Relaxed structures from a DFT study of Sb on Al's site in GaAl7N8 (Cm)

They can include metastable forms and reference structures, such as a clean host or a free molecule. Learned potentials proposed many of the starting structures, and made any amorphous part.

A periodic cell (Al27Ga4N32Sb, charge +1, atomic moments summing to 0.7 μB), relaxed in r2SCAN:
64
Lattice="-5.0094 -6.2314 -5.3961 5.0094 -6.2314 5.3961 -5.0098 -6.2314 5.3975" pbc="T T T"
Al -4.997 -7.766 -2.704
N -4.382 -9.331 -1.867
Al -2.493 -9.336 -1.833
N -4.413 -6.205 -1.804
Al -2.513 -6.245 -1.753
N -6.93 -9.264 -0.048
Ga -4.951 -9.323 -0.022
N -1.954 -9.326 -0.027
Al -0.067 -9.279 -0.039
N -1.954 -6.228 0.025
Ga -0.002 -6.214 0.001
N -1.886 -3.085 0.04
Sb -7.527 -10.972 0.936
N -4.424 -10.936 0.92
Al -2.505 -10.885 0.899
N 0.386 -10.83 0.913
Al -2.512 -7.787 0.898
N 0.623 -7.818 0.908
N -4.397 -7.738 0.922
Al -2.491 -4.654 0.906
N 0.622 -4.625 0.915
N 0.629 -1.559 0.914
N -6.904 -13.99 2.69
Al -5.003 -14.002 2.694
N -1.881 -14 2.703
Al -4.918 -10.888 2.743
N -1.947 -10.893 2.709
Al -0.068 -10.884 2.748
Al -5.003 -7.778 2.697
N -1.885 -7.813 2.663
Al 0.009 -7.786 2.685
N -1.895 -4.66 2.704
Al 0.007 -4.661 2.688
N -6.811 -10.869 2.907
Al -2.519 -15.554 3.542
Al -2.484 -6.257 3.511
N -4.416 -15.564 3.594
N -4.37 -12.469 3.567
Al -2.488 -12.462 3.608
N -4.396 -9.309 3.609
Al -2.507 -9.326 3.598
N 0.633 -9.339 3.553
N -4.377 -6.216 3.554
N 0.618 -6.221 3.554
Al 2.504 -6.21 3.564
Al 2.523 -9.283 3.663
N -1.786 -6.407 5.254
N -1.892 -12.45 5.399
Al 0.009 -12.445 5.402
N -1.946 -9.368 5.39
Al -4.995 -9.33 5.403
Ga 0.003 -9.343 5.402
Al 0.102 -6.261 5.358
Ga 4.943 -6.255 5.36
N 3.005 -6.223 5.38
Al -2.504 -13.966 6.311
Al -2.497 -10.908 6.297
N 0.63 -10.929 6.319
Al -2.491 -7.833 6.293
N 0.637 -7.763 6.327
Al 2.515 -7.778 6.321
N -1.892 -14.008 8.096
N -1.885 -10.893 8.086
Al 0.009 -10.891 8.089

A periodic cell (Al27Ga4N32Sb, charge +2), relaxed in r2SCAN:
64
Lattice="-5.0094 -6.2314 -5.3961 5.0094 -6.2314 5.3961 -5.0098 -6.2314 5.3975" pbc="T T T"
Al -5.019 -7.859 -2.712
Al -7.517 -9.353 -1.811
N -4.374 -9.355 -1.832
Al -2.482 -9.355 -1.81
N -4.379 -6.297 -1.762
Al -2.427 -6.259 -1.787
Al -2.405 -3.086 -1.781
N -1.956 -12.457 0
N -1.898 -9.352 0.005
N -6.963 -9.339 -0.01
Ga -5.016 -9.339 -0.008
N -1.951 -6.236 0.012
Ga -0.005 -6.222 0.013
N -1.894 -3.112 0.018
Al 0.007 -3.126 0.016
Al -5.019 -6.248 0.07
Al -2.56 -10.899 0.841
N 0.649 -10.879 0.828
Al -7.431 -10.91 0.872
N -4.427 -10.935 0.926
N -4.39 -7.769 0.924
Al -2.502 -7.796 0.908
N 0.612 -7.828 0.925
Al -2.496 -4.67 0.91
N 0.617 -4.645 0.928
N 0.614 -1.582 0.923
N -6.9 -14.027 2.698
Al -5.006 -14.019 2.695
N -1.893 -14.015 2.703
N -6.946 -10.907 2.702
Al -5.021 -10.907 2.705
N -1.972 -10.902 2.698
Sb 0.025 -10.897 2.697
Al -5.007 -7.785 2.692
N -1.893 -7.803 2.703
Al -0.008 -7.723 2.687
N -1.892 -4.669 2.7
Al 0.005 -4.671 2.704
N -4.373 -6.234 3.54
N -4.409 -15.575 3.579
N -4.409 -12.46 3.563
Al -2.54 -12.515 3.628
N -4.444 -9.348 3.599
Al -2.565 -9.295 3.622
N 0.664 -9.273 3.606
Al -2.48 -6.225 3.589
N 0.6 -6.221 3.6
Al 2.5 -6.223 3.583
Al -5.015 -15.529 5.342
Ga -5.032 -6.291 5.33
N -1.902 -12.462 5.395
N -1.96 -9.348 5.391
N -1.897 -6.242 5.391
Al 0.004 -6.238 5.392
Ga -0.025 -9.328 5.474
Al -2.503 -14.022 6.305
Al -2.507 -10.909 6.309
N 0.615 -10.934 6.308
Al -2.501 -7.782 6.305
Al 2.509 -7.79 6.303
N 0.621 -7.749 6.321
N -1.892 -14.006 8.093
N -1.89 -10.91 8.094
Al 0.004 -10.906 8.095

A periodic cell (Al27Ga4N32Sb), relaxed in r2SCAN:
64
Lattice="-5.0094 -6.2314 -5.3961 5.0094 -6.2314 5.3961 -5.0098 -6.2314 5.3975" pbc="T T T"
Al -4.99 -7.809 -2.673
N -4.373 -9.353 -1.84
Al -2.484 -9.356 -1.793
Al -2.357 -6.242 -1.78
Al -2.325 -3.108 -1.777
N -4.252 -6.345 -1.715
N -1.95 -12.439 0.014
N -1.889 -9.37 0.02
N -6.963 -9.312 -0.008
Ga -5.034 -9.316 -0.025
Al -4.984 -6.25 0.039
N -1.954 -6.24 0.062
Ga -0.024 -6.243 0.069
N -1.903 -3.106 0.07
Al -0.02 -3.098 0.066
N -4.53 -10.934 0.812
Al -7.351 -10.91 0.912
Al -2.649 -10.899 0.874
N -4.385 -7.773 0.949
Al -2.494 -7.815 0.933
Al -2.506 -4.67 0.931
N 0.626 -4.639 0.939
N 0.615 -7.844 0.951
N 0.611 -1.564 0.952
N -6.903 -14.054 2.693
Al -5.03 -14.055 2.705
N -1.887 -13.991 2.73
N -6.81 -10.91 2.721
Al -4.772 -10.908 2.719
N -2.706 -10.893 2.712
Sb -0.028 -10.905 2.714
Al -5.029 -7.751 2.71
N -1.886 -7.823 2.731
Al 0.02 -7.774 2.719
N -1.889 -4.668 2.721
Al 0.009 -4.671 2.715
N -4.372 -6.216 3.548
N -4.407 -15.594 3.582
Al -2.508 -15.573 3.599
N -4.512 -12.571 3.647
Al -2.633 -12.489 3.631
Al -2.66 -9.309 3.631
N 0.788 -9.24 3.639
Al -2.482 -6.235 3.602
N 0.6 -6.228 3.592
Al 2.498 -6.223 3.599
N -4.549 -9.24 3.682
Al -4.98 -15.572 5.374
N -1.892 -12.458 5.388
N -1.952 -9.348 5.387
Ga 0.008 -9.329 5.428
N -1.9 -6.271 5.391
Al -0.018 -6.256 5.374
Ga -4.999 -6.239 5.37
N -4.233 -17.107 6.202
Al -2.504 -14.01 6.311
Al -2.493 -10.907 6.301
N 0.608 -10.933 6.324
Al -2.508 -7.792 6.312
Al 2.512 -7.768 6.329
N 0.621 -7.744 6.338
N -1.894 -13.98 8.09
N -1.894 -10.909 8.099
Al 0.001 -10.908 8.101

A periodic cell (Al27Ga4N32Sb, charge -2), relaxed in r2SCAN:
64
Lattice="-5.0094 -6.2314 -5.3961 5.0094 -6.2314 5.3961 -5.0098 -6.2314 5.3975" pbc="T T T"
Al -5.038 -7.722 -2.726
N -4.396 -9.324 -1.891
Al -2.509 -9.356 -1.824
Al -2.362 -6.24 -1.778
Al -2.343 -3.084 -1.78
N -4.196 -6.439 -1.634
Ga -5.022 -9.306 -0.068
N -1.901 -9.388 0.001
N -6.946 -9.321 -0.035
Al -4.964 -6.255 0.033
Al 0.017 -3.108 0.041
Ga -0.029 -12.461 0.054
N -1.923 -6.253 0.065
Ga -0.005 -6.244 0.06
N -1.848 -3.144 0.072
N -4.536 -10.932 0.778
Al -2.655 -10.95 0.827
Al -7.37 -10.905 0.913
N -4.368 -7.788 0.95
Al -2.489 -7.826 0.923
N 0.625 -7.837 0.936
Al -2.502 -4.684 0.915
N 0.646 -4.647 0.919
N 0.65 -1.6 0.922
Sb -0.265 -11.209 2.59
N -6.894 -14.057 2.688
Al -5.031 -14.062 2.699
N -1.957 -14.077 2.699
N -6.797 -10.908 2.716
Al -4.776 -10.911 2.695
N -2.736 -10.92 2.67
Al -4.999 -7.757 2.711
N -1.884 -7.827 2.716
Al 0.04 -7.791 2.73
N -1.907 -4.692 2.707
Al -0.009 -4.642 2.683
Al 2.458 -6.268 3.545
N 0.567 -6.169 3.547
N -4.432 -15.605 3.579
Al -2.536 -15.614 3.588
N -4.508 -12.574 3.637
Al -2.627 -12.538 3.576
Al -2.593 -9.349 3.602
Al -2.495 -6.253 3.602
N -4.381 -6.223 3.565
N -4.51 -9.256 3.662
N 0.927 -8.949 3.771
Ga 0.031 -9.344 5.34
Al -0.012 -6.27 5.343
N 2.998 -6.261 5.336
Al -4.982 -15.572 5.379
N -1.886 -12.473 5.351
N -1.942 -9.361 5.375
N -1.895 -6.272 5.383
N -4.211 -17.064 6.138
Al -2.492 -14.027 6.285
Al -2.478 -10.917 6.275
N 0.614 -10.938 6.324
Al -2.487 -7.805 6.299
Al 2.471 -7.817 6.279
N 0.593 -7.738 6.356
N -1.84 -13.976 8.028
N -1.903 -10.92 8.08
Al -0.008 -10.925 8.1

A periodic cell (Al27Ga4N32Sb, charge -4), relaxed in r2SCAN:
64
Lattice="-5.0094 -6.2314 -5.3961 5.0094 -6.2314 5.3961 -5.0098 -6.2314 5.3975" pbc="T T T"
Al -5.012 -7.706 -2.671
N -4.417 -9.374 -1.908
Al -2.54 -9.314 -1.845
Al -2.378 -6.262 -1.761
Al -2.312 -3.089 -1.755
N -4.101 -6.643 -1.534
Ga -4.967 -9.288 -0.058
N -1.969 -9.31 -0.061
N -6.886 -9.294 -0.017
Al -4.976 -6.235 -0.019
Ga -0.028 -12.398 0.105
Al -0.019 -9.406 0.096
Ga 0.013 -6.257 0.073
N -1.892 -6.208 0.093
N -1.837 -3.135 0.11
Al 0.021 -3.086 0.081
N -4.499 -10.935 0.787
Al -7.293 -10.909 0.912
Al -2.558 -10.903 0.88
Al -2.528 -7.777 0.904
N 0.637 -7.844 0.946
Al -2.509 -4.668 0.941
N 0.643 -4.641 0.933
N -4.393 -7.765 0.994
N 0.638 -1.563 0.953
Sb -0.532 -10.872 2.52
N -6.857 -14.053 2.661
Al -5.011 -14.068 2.722
N -1.94 -14.043 2.72
N -6.767 -10.914 2.741
Al -4.775 -10.913 2.722
N -2.836 -10.889 2.741
Al -0.01 -7.891 2.717
N -1.945 -7.763 2.722
Al -5.006 -7.737 2.736
N -1.922 -4.666 2.734
Al -0.025 -4.677 2.693
N 0.553 -6.214 3.528
N -4.439 -15.597 3.622
Al -2.542 -15.585 3.633
Al -2.577 -12.491 3.614
Al -2.611 -9.301 3.619
Al 2.441 -6.273 3.551
N -4.401 -6.21 3.587
Al -2.518 -6.216 3.634
N -4.489 -12.587 3.66
N -4.537 -9.227 3.702
N 0.972 -8.933 3.818
Ga 0.016 -9.369 5.336
Al 0.037 -6.281 5.345
N 2.982 -6.267 5.336
N -1.908 -12.469 5.405
N -1.969 -9.339 5.404
N -1.836 -6.287 5.381
N -4.057 -17.101 6.048
Al -2.487 -14.034 6.311
Al -2.486 -10.908 6.297
N 0.607 -10.939 6.346
Al -2.487 -7.771 6.313
Al 2.476 -7.806 6.3
N 0.609 -7.753 6.374
N -1.84 -13.977 8.052
N -1.91 -10.912 8.094
Al -0.012 -10.908 8.13

A periodic cell (Al27Ga4N32Sb, charge -3, atomic moments summing to 0.5 μB), relaxed in r2SCAN:
64
Lattice="-5.0094 -6.2314 -5.3961 5.0094 -6.2314 5.3961 -5.0098 -6.2314 5.3975" pbc="T T T"
Al -5.035 -7.698 -2.712
N -4.4 -9.331 -1.907
Al -2.514 -9.345 -1.838
Al -2.366 -6.244 -1.784
Al -2.325 -3.091 -1.776
N -4.162 -6.466 -1.641
Ga -4.998 -9.306 -0.072
N -1.919 -9.367 -0.029
N -6.917 -9.316 -0.033
Al -4.974 -6.238 -0.015
Ga -0.026 -12.438 0.058
Ga 0.005 -6.261 0.06
N -1.909 -6.244 0.067
N -1.841 -3.152 0.082
Al 0.018 -3.099 0.053
N -4.516 -10.94 0.768
Al -2.608 -10.939 0.849
Al -7.342 -10.916 0.902
N 0.627 -7.856 0.937
N -4.373 -7.775 0.943
Al -2.497 -7.816 0.91
Al -2.505 -4.687 0.919
N 0.641 -4.649 0.919
N 0.64 -1.582 0.929
Sb -0.44 -11.081 2.596
N -6.879 -14.057 2.675
Al -5.019 -14.066 2.704
N -1.957 -14.078 2.699
N -6.775 -10.911 2.715
Al -4.776 -10.915 2.698
N -2.807 -10.899 2.692
Al -5 -7.751 2.701
N -1.906 -7.81 2.713
Al 0.024 -7.838 2.722
N -1.911 -4.689 2.713
Al -0.013 -4.652 2.683
Al 2.451 -6.279 3.541
N 0.563 -6.187 3.529
N -4.435 -15.605 3.587
Al -2.54 -15.611 3.601
N -4.493 -12.585 3.643
Al -2.589 -12.516 3.585
Al -2.605 -9.332 3.608
N -4.385 -6.226 3.557
Al -2.501 -6.246 3.609
N -4.526 -9.239 3.673
N 0.955 -8.936 3.796
Ga 0.019 -9.365 5.329
Al 0.011 -6.282 5.336
N 2.993 -6.272 5.33
Al -4.989 -15.618 5.414
N -1.905 -12.484 5.384
N -1.96 -9.356 5.388
N -1.866 -6.29 5.375
N -4.136 -17.104 6.07
Al -2.493 -14.042 6.293
Al -2.486 -10.921 6.281
N 0.611 -10.943 6.329
Al -2.49 -7.795 6.303
Al 2.469 -7.824 6.279
N 0.597 -7.749 6.359
N -1.836 -13.983 8.031
N -1.905 -10.923 8.082
Al -0.008 -10.923 8.105

A periodic cell (Al27Ga4N32Sb, charge -1, atomic moments summing to 0.5 μB), relaxed in r2SCAN:
64
Lattice="-5.0094 -6.2314 -5.3961 5.0094 -6.2314 5.3961 -5.0098 -6.2314 5.3975" pbc="T T T"
Al -4.998 -7.792 -2.7
N -4.378 -9.361 -1.872
Al -7.525 -9.36 -1.809
Al -2.489 -9.36 -1.816
Al -2.339 -6.256 -1.79
Al -2.347 -3.116 -1.807
N -4.193 -6.445 -1.668
Ga 0 -12.44 0.023
N -1.895 -9.376 0.001
N -6.95 -9.316 -0.028
Ga -5.025 -9.315 -0.05
Al -4.98 -6.252 0.023
Ga -0.009 -6.244 0.043
N -1.895 -3.121 0.046
Al -0.012 -3.098 0.043
N -1.931 -6.245 0.055
N -4.527 -10.942 0.777
Al -2.641 -10.923 0.848
Al -7.373 -10.905 0.906
N -4.381 -7.781 0.949
Al -2.494 -7.818 0.918
N 0.62 -7.834 0.923
Al -2.504 -4.678 0.913
N 0.628 -4.641 0.919
N 0.621 -1.578 0.931
N -6.885 -14.066 2.675
Al -5.019 -14.068 2.674
N -1.909 -14.024 2.707
N -6.794 -10.921 2.706
Al -4.772 -10.908 2.69
N -2.737 -10.893 2.682
Al -5.021 -7.753 2.709
N -1.886 -7.827 2.715
Al 0.028 -7.796 2.696
N -1.893 -4.682 2.705
Al 0.005 -4.677 2.694
Sb -0.155 -11.076 2.759
N -4.412 -15.6 3.569
N -4.506 -12.577 3.617
Al -2.625 -12.501 3.601
Al -2.639 -9.323 3.619
N 0.807 -9.216 3.591
N -4.38 -6.219 3.559
Al -2.492 -6.244 3.595
N 0.591 -6.231 3.56
Al 2.49 -6.242 3.568
N -4.537 -9.246 3.667
Ga 0.008 -9.363 5.345
Al -0.018 -6.268 5.348
Al -4.979 -15.572 5.368
N -1.901 -12.47 5.372
N -1.961 -9.349 5.382
N -1.902 -6.27 5.38
N 3.037 -6.232 5.369
N -4.229 -17.062 6.191
Al -2.501 -14.021 6.292
Al -2.49 -10.911 6.282
N 0.615 -10.941 6.317
Al -2.504 -7.796 6.3
N 0.613 -7.763 6.305
Al 2.5 -7.788 6.298
N -1.878 -13.986 8.062
N -1.895 -10.919 8.082
Al 0.002 -10.916 8.092

A periodic cell (Al27Ga4N32Sb, charge +1, atomic moments summing to 0.7 μB), relaxed in r2SCAN:
64
Lattice="-5.0094 -6.2314 -5.3961 5.0094 -6.2314 5.3961 -5.0098 -6.2314 5.3975" pbc="T T T"
Al -5.002 -7.861 -2.695
N -4.368 -9.383 -1.841
Al -2.478 -9.359 -1.816
Al -7.514 -9.349 -1.812
Al -2.414 -6.279 -1.777
Al -2.404 -3.091 -1.781
N -4.299 -6.427 -1.688
N -1.899 -9.354 -0.005
N -6.959 -9.333 -0.013
Ga -5.013 -9.338 -0.016
N -1.936 -6.237 0.03
Ga 0.004 -6.227 0.024
N -1.89 -3.113 0.027
Al 0.004 -3.121 0.028
Al -5.002 -6.271 0.064
Al -2.579 -10.898 0.845
N 0.688 -10.863 0.774
Al -7.43 -10.911 0.874
N -4.452 -10.943 0.909
N -4.378 -7.786 0.95
Al -2.492 -7.803 0.911
N 0.62 -7.835 0.924
Al -2.493 -4.672 0.911
N 0.632 -4.64 0.93
N 0.619 -1.583 0.928
N -6.884 -14.043 2.685
Al -5.002 -14.028 2.687
N -1.888 -14.011 2.706
N -6.934 -10.917 2.707
Al -5.008 -10.907 2.703
N -2.138 -10.886 2.686
Sb -0.008 -10.938 2.722
Al -5.011 -7.788 2.702
N -1.891 -7.804 2.707
Al 0 -7.737 2.691
N -1.892 -4.67 2.702
Al 0.005 -4.682 2.7
N -4.372 -6.238 3.534
N -4.402 -15.575 3.568
N -4.433 -12.475 3.568
Al -2.558 -12.499 3.616
N -4.472 -9.34 3.618
Al -2.587 -9.3 3.616
N 0.704 -9.216 3.623
Al -2.481 -6.23 3.588
N 0.601 -6.22 3.595
Al 2.5 -6.228 3.579
Al -5.008 -15.542 5.341
Ga -5.021 -6.266 5.347
N -1.898 -12.465 5.387
N -1.96 -9.35 5.386
Ga -0.01 -9.328 5.446
N -1.896 -6.25 5.386
Al 0 -6.244 5.383
N 3.05 -6.224 5.39
Al -2.497 -14.021 6.302
Al -2.49 -10.911 6.303
N 0.62 -10.944 6.306
Al -2.496 -7.787 6.302
Al 2.517 -7.786 6.305
N 0.631 -7.741 6.323
N -1.887 -14.004 8.088
N -1.881 -10.915 8.092
Al 0.013 -10.909 8.09

A periodic cell (Al27Ga4N32Sb, charge -2), relaxed in r2SCAN:
64
Lattice="-5.0094 -6.2314 -5.3961 5.0094 -6.2314 5.3961 -5.0098 -6.2314 5.3975" pbc="T T T"
Al -5.007 -7.775 -2.716
N -4.39 -9.347 -1.905
Al -2.522 -9.341 -1.872
Al -7.506 -9.357 -1.834
Al -2.495 -6.253 -1.78
N -4.427 -6.207 -1.805
N -6.81 -9.234 -0.134
N -2.049 -9.25 -0.098
Ga -4.904 -9.389 -0.02
Al -0.166 -9.283 -0.013
N -1.991 -6.237 0.023
Ga -0.044 -6.231 0.004
N -1.916 -3.127 0.008
Al -0.014 -3.117 -0.008
N -4.301 -10.965 0.915
Al -2.287 -10.913 0.903
N -0.267 -10.857 0.921
N -4.423 -7.754 0.926
Al -2.56 -7.784 0.887
N 0.56 -7.814 0.912
Al -2.526 -4.671 0.892
N 0.589 -4.648 0.906
N 0.614 -1.581 0.906
Sb -7.794 -10.652 1.149
N -1.926 -7.85 2.626
N -6.909 -14.011 2.679
Al -5.011 -14.03 2.714
N -1.884 -14.021 2.689
Al -4.857 -10.933 2.72
Al -5.005 -7.792 2.707
Al -0.038 -7.794 2.716
N -1.913 -4.69 2.682
Al -0.015 -4.682 2.681
N -2.034 -10.923 2.847
Al -0.147 -10.865 2.768
N -6.685 -10.953 2.985
N 0.635 -6.221 3.517
N -4.417 -15.594 3.631
N -4.368 -12.526 3.6
Al 2.487 -9.363 3.555
N -4.402 -9.317 3.614
Al -2.528 -9.328 3.648
N 0.558 -9.334 3.629
Al -2.451 -6.286 3.585
Al 2.496 -6.25 3.559
N -4.366 -6.235 3.569
Al -2.506 -12.515 3.656
N -1.631 -6.633 5.147
N 2.96 -6.33 5.336
N -1.923 -12.513 5.448
Al -0.025 -12.472 5.414
Ga -0.065 -9.323 5.447
Al 0.113 -6.29 5.368
Ga 4.942 -6.255 5.378
N -1.999 -9.419 5.451
Al -2.538 -14.109 6.344
Al -2.528 -10.959 6.314
N 0.594 -10.947 6.332
Al -2.479 -7.773 6.259
Al 2.504 -7.827 6.301
N 0.655 -7.808 6.382
N -1.872 -14.017 8.111
N -1.887 -10.917 8.098
Al 0.007 -10.919 8.116

A periodic cell (Al27Ga4N32Sb, charge -3, atomic moments summing to 0.5 μB), relaxed in r2SCAN:
64
Lattice="-5.0094 -6.2314 -5.3961 5.0094 -6.2314 5.3961 -5.0098 -6.2314 5.3975" pbc="T T T"
Al -5.05 -7.831 -2.673
Al -2.458 -3.18 -1.87
N -4.355 -9.381 -1.846
Al -2.487 -9.343 -1.751
N -4.423 -6.28 -1.755
Al -2.508 -6.272 -1.762
Al -4.91 -12.453 0.03
Ga -5.005 -9.413 0.039
Al 0.015 -9.38 0.025
N -1.907 -9.289 0
Al -5.055 -6.289 0.049
N -1.958 -6.265 0.044
Ga -0.012 -6.243 0.014
N -1.911 -3.154 -0.048
Al -0.015 -3.119 0.007
Ga -0.034 -0.069 -0.01
Sb -7.218 -10.452 0.607
Al -2.503 -7.82 0.941
Al -2.499 -4.69 0.884
N 0.583 -4.628 0.94
N 0.644 -1.615 0.935
N -4.119 -11.043 0.991
Al -2.192 -10.973 0.97
N -0.078 -10.955 0.977
N -4.367 -7.781 0.97
N 0.603 -7.817 0.953
N -1.885 -13.994 2.43
N -6.902 -14.033 2.725
Al -5.003 -14.035 2.702
Al -4.859 -10.981 2.717
Al -4.996 -7.816 2.712
N -1.89 -7.831 2.73
Al 0 -7.828 2.721
N -1.896 -4.675 2.673
Al -0.01 -4.675 2.72
Al -0.086 -10.963 2.786
N -6.757 -11.015 2.884
N -1.951 -10.974 2.91
Al -2.523 -15.493 3.453
Al 2.491 -6.231 3.549
N -4.433 -15.595 3.576
N -4.328 -12.559 3.626
N -4.404 -9.353 3.626
N 0.639 -9.392 3.562
N -4.359 -6.25 3.565
Al -2.462 -6.235 3.622
N 0.596 -6.246 3.571
Al -2.514 -9.383 3.654
Al -2.411 -12.68 3.753
N -1.795 -14.561 4.81
N 3.033 -6.319 5.274
Ga -0.015 -9.385 5.402
N -1.952 -9.307 5.442
N -1.787 -6.387 5.36
N -1.896 -12.237 5.559
Al 2.473 -7.811 6.162
Al -2.515 -13.869 6.301
N 0.631 -10.962 6.331
Al -2.485 -7.769 6.335
N 0.605 -7.812 6.31
Al -2.536 -10.791 6.375
N -1.885 -14.019 8.09
N -1.889 -10.881 8.139
Al 0.009 -10.925 8.108

A periodic cell (Al55Ga8N64Sb, charge +2), relaxed in r2SCAN:
128
Lattice="-10.0192 -6.2314 0.0014 10.0192 -6.2314 -0.0014 -0.0004 -6.2314 10.7936" pbc="T T T"
N -1.915 -9.35 0.004
N -1.974 -6.234 0.001
Al 5.014 -6.221 -0.001
N 8.047 -6.227 -0.001
N -1.916 -3.112 0.006
Al -0.007 -3.127 0.001
Al -2.521 -10.9 0.913
N 0.539 -10.873 0.927
Sb 2.533 -10.906 0.908
Al -7.529 -7.861 0.931
N -4.395 -7.77 0.933
Al -2.503 -7.797 0.917
N 0.611 -7.824 0.925
Al 7.517 -7.787 0.917
Al 2.489 -7.715 0.928
N 5.624 -7.743 0.934
N -4.426 -4.704 0.926
Al -2.492 -4.67 0.912
Al 2.501 -4.677 0.908
N 5.616 -4.705 0.928
N 0.607 -4.642 0.928
N 0.61 -1.588 0.925
Al -5.013 -10.906 2.709
N -1.911 -10.901 2.705
N -6.912 -7.783 2.702
Al -5.003 -7.791 2.712
N -1.898 -7.799 2.704
Al -0.005 -7.787 2.71
N 3.107 -7.788 2.702
Al 5.014 -7.783 2.712
N 8.12 -7.787 2.703
Al 10.012 -7.796 2.709
Al -4.911 -4.675 2.741
N -1.911 -4.669 2.705
Al -0.004 -4.672 2.708
N 3.106 -4.677 2.698
Al -0.045 -10.903 2.769
N 3.156 -10.909 2.79
Al -2.501 -12.465 3.607
N 0.597 -12.461 3.597
Al -7.5 -9.358 3.61
N -4.423 -9.346 3.602
Al -2.524 -9.343 3.603
N 0.63 -9.35 3.56
N 5.614 -9.337 3.607
Al 7.522 -9.339 3.606
N -4.37 -6.243 3.573
Al -2.47 -6.239 3.61
N 0.593 -6.231 3.598
Al 2.495 -6.22 3.605
N 5.629 -6.23 3.564
N 0.625 -3.115 3.562
Al 2.484 -12.517 3.651
Al 2.508 -9.294 3.655
Ga -0.001 -15.579 5.402
Ga -5.011 -12.462 5.403
N -1.899 -12.461 5.399
Al 0.001 -12.464 5.412
N 3.064 -12.46 5.409
N -6.911 -9.343 5.405
Al -5.003 -9.347 5.404
N -1.954 -9.349 5.396
Ga -0.008 -9.346 5.412
N 3.119 -9.35 5.412
Al 5.028 -9.344 5.411
N 8.068 -9.347 5.402
Ga -5 -6.233 5.412
N -1.895 -6.232 5.407
Al 0.008 -6.231 5.403
N 3.054 -6.236 5.4
Al -2.495 -14.016 6.304
N 0.621 -13.988 6.322
Al 2.512 -14.022 6.306
Al -7.508 -10.902 6.295
N -4.393 -10.872 6.322
Al -2.5 -10.909 6.304
N 0.617 -10.937 6.322
Al 2.507 -10.902 6.314
N 5.63 -10.873 6.323
Al 7.523 -10.909 6.305
N -4.388 -7.823 6.322
Al -2.495 -7.786 6.305
N 0.622 -7.757 6.321
Al 2.512 -7.795 6.306
N 5.632 -7.819 6.321
N 0.621 -4.705 6.325
N -1.894 -14.022 8.101
Al -0.001 -14.013 8.092
N 3.118 -14.015 8.097
N -6.905 -10.902 8.106
Al -4.996 -10.904 8.093
N -1.893 -10.91 8.097
Al 0.005 -10.906 8.099
N 3.112 -10.902 8.1
Al 5.011 -10.904 8.097
N 8.123 -10.909 8.103
Al -4.999 -7.785 8.092
N -1.893 -7.78 8.101
Al 0 -7.794 8.091
N 3.12 -7.804 8.096
Al 5.022 -7.796 8.091
Al -0.005 -4.675 8.093
Al 2.485 -15.561 8.92
Al -7.508 -12.482 8.921
N -4.372 -9.346 8.946
Al -2.498 -15.58 8.988
N 0.597 -15.58 8.999
N -4.408 -12.465 8.985
Al -2.5 -12.465 8.98
N 0.62 -12.464 8.962
Al 2.515 -12.455 8.989
N 5.596 -12.463 8.996
Al 7.494 -12.461 8.981
Al 2.489 -9.356 8.985
Al -2.471 -9.346 8.983
N 0.586 -9.345 9.001
N 5.63 -9.348 8.958
N 0.63 -6.23 8.963
N 3.097 -15.498 10.75
Al -0.044 -15.527 10.765
N -6.875 -12.54 10.757
Al -4.912 -12.49 10.78
Ga -0.016 -12.452 10.79
N 3.106 -12.455 10.791
N 3.052 -9.358 10.785
Ga 5.007 -9.357 10.789
Ga -4.912 -9.316 10.776
Ga -0.056 -6.29 10.759
